Relaxed point defects in Co2Pt3 (I4/mmm)

Each is one defect in a periodic cell, named by the atoms that it adds and removes. Nearby atoms may have rearranged, and its site needn't be the most stable one. Unless it was free, the lattice is the bulk crystal's, which may come from another functional.

One Co vacancy (Co23Pt36, net moment 60.6 μB), relaxed in r2SCAN:
59
Lattice="5.3976 8.0964 0 5.3976 -8.0964 0 -1.3494 4.0482 -9.4404" pbc="T T T"
Pt 4.048 -4.048 -9.429
Pt 1.348 4.048 -9.425
Pt 4.048 4.048 -9.423
Pt 6.749 4.048 -9.426
Pt 4.048 6.748 -9.438
Pt 4.049 9.445 -9.431
Co 5.368 -2.677 -7.595
Co 2.688 0.009 -7.62
Co 5.399 0.007 -7.579
Co 0.011 2.676 -7.595
Co 2.694 2.673 -7.588
Co 5.383 2.664 -7.602
Co 8.106 2.69 -7.57
Co 2.69 5.417 -7.577
Co 5.427 5.433 -7.604
Co 8.104 5.409 -7.58
Co 2.685 8.092 -7.569
Co 5.424 8.09 -7.581
Pt 6.737 -1.355 -5.779
Pt 4.042 -1.35 -5.777
Pt 4.044 1.346 -5.788
Pt 1.351 1.352 -5.776
Pt 6.746 1.356 -5.78
Pt 1.344 4.046 -5.789
Pt 4.049 4.047 -5.808
Pt 6.748 4.05 -5.79
Pt 4.052 6.748 -5.794
Pt 6.754 6.745 -5.777
Pt 4.053 9.45 -5.78
Pt 4.048 -4.046 -5.741
Pt 2.697 -0.005 -3.66
Pt 5.398 -0.004 -3.662
Pt 8.095 0.005 -3.67
Pt 2.696 2.697 -3.656
Pt 5.401 2.697 -3.661
Pt 2.696 5.397 -3.664
Pt 5.402 5.4 -3.665
Pt 5.4 8.101 -3.663
Pt 5.38 -5.378 -3.599
Pt 2.718 -2.718 -3.591
Pt 5.38 -2.718 -3.6
Pt 8.115 2.721 -3.597
Co 6.8 -4.045 -1.852
Co 1.35 -1.342 -1.858
Co 6.745 -1.341 -1.86
Co 1.343 1.342 -1.858
Co 4.049 1.326 -1.855
Co 6.752 1.337 -1.859
Co 9.444 1.289 -1.855
Co 4.052 4.053 -1.867
Co 6.684 4.05 -1.853
Co 4.048 6.767 -1.863
Co 4.051 -1.289 -1.849
Pt 2.709 -2.708 -0.058
Pt 5.388 -2.71 -0.054
Pt 8.109 2.71 -0.062
Pt 5.387 -5.388 -0.048
Pt 8.099 -2.698 -0.002
Pt 2.697 2.699 -0.001

One Pt vacancy (Co24Pt35, net moment 62.5 μB), relaxed in r2SCAN:
59
Lattice="5.3976 8.0964 0 5.3976 -8.0964 0 -1.3494 4.0482 -9.4404" pbc="T T T"
Pt 4.047 -1.356 -9.416
Pt 1.353 1.348 -9.435
Pt 4.048 1.344 -9.436
Pt 1.343 4.047 -9.436
Pt -1.347 4.051 -9.439
Pt 6.756 4.05 -9.435
Pt 6.749 6.748 -9.433
Pt 4.05 9.455 -9.425
Co 5.38 -2.734 -7.555
Co 2.704 -0.005 -7.567
Co 5.395 0.001 -7.57
Co -0.021 2.734 -7.554
Co 2.695 2.71 -7.575
Co 5.405 2.704 -7.58
Co 8.121 2.736 -7.557
Co 2.692 5.395 -7.582
Co 5.401 5.386 -7.577
Co 2.702 8.095 -7.577
Co 5.394 8.1 -7.571
Co 8.122 5.363 -7.547
Pt 4.051 -1.432 -5.784
Pt 6.736 -1.356 -5.782
Pt 4.051 1.345 -5.782
Pt 1.34 1.358 -5.785
Pt 6.76 1.358 -5.785
Pt 1.286 4.05 -5.785
Pt 4.049 4.048 -5.789
Pt 6.812 4.046 -5.786
Pt 6.757 6.739 -5.782
Pt 4.046 6.753 -5.788
Pt 4.046 9.527 -5.79
Pt 5.385 -5.384 -3.695
Pt 2.713 -2.714 -3.684
Pt 5.384 -2.712 -3.681
Pt 2.701 -0.007 -3.662
Pt 5.397 -0.008 -3.661
Pt 8.098 0.009 -3.663
Pt 2.693 2.7 -3.658
Pt 5.403 2.702 -3.656
Pt 8.108 2.715 -3.686
Pt 2.693 5.395 -3.658
Pt 5.404 5.398 -3.662
Pt 5.396 8.102 -3.665
Co 4.057 -4.064 -1.873
Co 6.733 -4.057 -1.857
Co 1.362 -1.366 -1.869
Co 6.74 -1.36 -1.865
Co 4.044 -1.348 -1.858
Co 4.046 1.34 -1.858
Co 1.333 1.364 -1.873
Co 6.762 1.361 -1.865
Co 9.449 1.358 -1.866
Co 4.056 4.053 -1.86
Co 6.746 4.06 -1.855
Co 4.052 6.754 -1.866
Pt 8.099 -2.698 -0.002
Pt 5.4 -0.003 -0.001
Pt 2.694 2.7 -0.003
Pt 5.399 2.702 -0.001
